Relaxed structures: Pm-3m BaMoO3(110) on P21/c Pb2O3(100)

2 cells of BaMoO3(110) on 1 of Pb2O3(100), with [1-10] along [010]; the film is strained by −0.7% and −2.9% in the plane and +1.5% along its normal. The learned potential PET-MAD placed the film on the substrate, for up to three pairs of terminations. DFT then relaxed up to 6 Å on each side of the interface, with the rest of the substrate held and the rest of the film rigid, and the same atoms of each slab alone.

The interface (10 Ba, 10 Mo, 78 O and 32 Pb atoms), relaxed in r2SCAN+rVV10:
130
Lattice="5.6587 0 0 0 7.8235 0 0 0 56" pbc="T T F"
Pb 4.217 3.003 6.926
Pb 4.272 6.915 6.925
O 0.538 3.888 7.041
O 2.291 7.802 7.037
O 5.07 1.151 8.14
O 3.422 5.063 8.14
Pb 1.425 0.432 8.822
Pb 1.407 4.344 8.822
O 2.553 2.39 8.983
O 0.28 6.3 8.989
O 5.293 3.634 10.066
O 3.198 7.547 10.065
Pb 4.268 1.659 10.16
Pb 4.219 5.57 10.161
O 0.564 0.9 10.774
O 2.264 4.809 10.775
O 3.547 2.048 12.103
O 4.94 5.96 12.103
Pb 1.359 2.694 12.232
Pb 1.47 6.606 12.232
Pb 4.188 0.368 13.778
Pb 4.3 4.28 13.778
O 0.718 1.014 13.907
O 2.111 4.926 13.907
O 3.346 2.185 15.151
O 5.142 6.097 15.151
Pb 1.439 1.354 15.864
Pb 1.39 5.266 15.864
O 0.381 3.303 16.02
O 2.448 7.215 16.02
O 5.278 0.712 16.95
O 3.211 4.623 16.95
Pb 4.219 2.66 17.105
Pb 4.269 6.572 17.105
O 2.313 1.829 17.818
O 0.516 5.741 17.818
O 4.94 3 19.062
O 3.547 6.912 19.062
Pb 1.47 3.647 19.191
Pb 1.359 7.558 19.191
Pb 4.3 1.32 20.737
Pb 4.188 5.232 20.737
O 2.111 1.966 20.866
O 0.718 5.878 20.866
O 5.142 3.138 22.11
O 3.346 7.049 22.11
Pb 1.39 2.307 22.823
Pb 1.439 6.218 22.823
O 0.381 0.343 22.979
O 2.448 4.255 22.979
O 3.211 1.664 23.908
O 5.278 5.576 23.908
Pb 4.269 3.613 24.064
Pb 4.219 7.524 24.064
O 0.516 2.781 24.777
O 2.313 6.693 24.777
O 4.94 0.041 26.021
O 3.547 3.953 26.021
Pb 1.47 0.687 26.149
Pb 1.359 4.599 26.149
Pb 4.188 2.272 27.696
Pb 4.3 6.184 27.696
O 0.718 2.919 27.825
O 2.111 6.83 27.825
O 5.129 0.134 29.128
O 3.405 4.048 29.156
Pb 1.46 3.269 29.762
Pb 1.412 7.18 29.784
O 2.438 1.283 30.028
O 0.475 5.208 30.215
O 5.362 2.555 30.936
O 3.208 6.466 30.961
Pb 4.275 0.598 31.107
Pb 4.244 4.47 31.199
O 2.279 3.633 31.778
O 0.563 7.625 31.8
Pb 1.416 1.828 32.935
Pb 1.396 5.672 32.867
O 3.583 1.19 32.996
O 4.936 4.871 33.211
O 2.354 3.479 34.86
O 2.34 7.356 34.881
Ba 3.995 1.494 35.46
Ba 3.993 5.394 35.544
O 1.119 1.512 36.24
O 1.098 5.423 36.242
Mo 1.196 3.473 36.288
Mo 1.192 7.383 36.285
O 5.282 3.464 37.55
O 5.27 7.383 37.576
O 2.431 3.462 37.743
O 2.401 7.371 37.791
Mo 3.935 3.459 39.025
Mo 3.932 7.373 39.026
Ba 1.072 1.509 39.082
O 3.916 1.505 39.059
Ba 1.074 5.415 39.084
O 3.918 5.417 39.054
O 2.499 3.461 40.535
O 5.332 3.462 40.482
O 2.498 7.372 40.546
O 5.331 7.372 40.484
O 1.06 1.504 41.945
Ba 3.886 1.505 41.947
Mo 1.056 3.46 41.946
O 1.06 5.416 41.945
Ba 3.886 5.416 41.947
Mo 1.056 7.372 41.946
O 2.469 3.465 43.395
O 5.303 3.457 43.393
O 2.469 7.377 43.395
O 5.303 7.369 43.393
Ba 1.034 1.502 44.832
Mo 3.892 3.46 44.847
Ba 1.034 5.413 44.832
Mo 3.892 7.372 44.847
O 3.89 1.504 44.858
O 3.89 5.416 44.858
O 2.419 3.456 46.216
O 2.419 7.368 46.216
O 5.27 3.461 46.321
O 5.27 7.373 46.321
O 1.067 1.504 47.708
O 1.067 5.416 47.708
Ba 3.971 1.502 47.831
Mo 1.235 3.461 47.753
Ba 3.971 5.414 47.831
Mo 1.235 7.373 47.753
O 2.425 3.459 49.073
O 2.425 7.37 49.073

The strained slab of Pm-3m BaMoO3(110) alone (10 Ba, 10 Mo and 30 O atoms), relaxed in r2SCAN+rVV10:
50
Lattice="5.6587 0 0 0 7.8235 0 0 0 28" pbc="T T F"
O 2.522 3.447 6.922
O 2.522 7.359 6.922
Ba 4.012 1.491 8.089
Ba 4.012 5.403 8.089
O 1.127 1.491 8.219
Mo 1.269 3.447 8.206
O 1.127 5.403 8.219
Mo 1.269 7.359 8.206
O 5.343 3.447 9.616
O 5.343 7.359 9.616
O 2.469 3.446 9.786
O 2.469 7.358 9.786
Ba 1.126 1.491 11.11
O 3.967 1.491 11.084
Mo 3.984 3.447 11.085
Ba 1.126 5.402 11.11
O 3.967 5.403 11.084
Mo 3.984 7.359 11.085
O 5.371 3.447 12.538
O 5.371 7.359 12.538
O 2.539 3.447 12.584
O 2.539 7.359 12.584
O 1.103 1.491 13.996
Ba 3.929 1.491 13.998
Mo 1.099 3.447 13.997
O 1.103 5.402 13.996
Ba 3.929 5.403 13.998
Mo 1.099 7.359 13.997
O 5.346 3.443 15.444
O 2.512 3.451 15.446
O 2.512 7.363 15.446
O 5.346 7.355 15.444
Ba 1.077 1.488 16.883
O 3.933 1.49 16.909
Mo 3.935 3.447 16.898
Ba 1.077 5.4 16.883
O 3.933 5.402 16.909
Mo 3.935 7.359 16.898
O 2.462 3.443 18.267
O 2.462 7.355 18.267
O 5.314 3.447 18.372
O 5.314 7.359 18.372
O 1.111 1.491 19.759
Mo 1.279 3.448 19.804
O 1.111 5.402 19.759
Mo 1.279 7.359 19.804
Ba 4.015 1.489 19.882
Ba 4.015 5.401 19.882
O 2.469 3.445 21.124
O 2.469 7.357 21.124
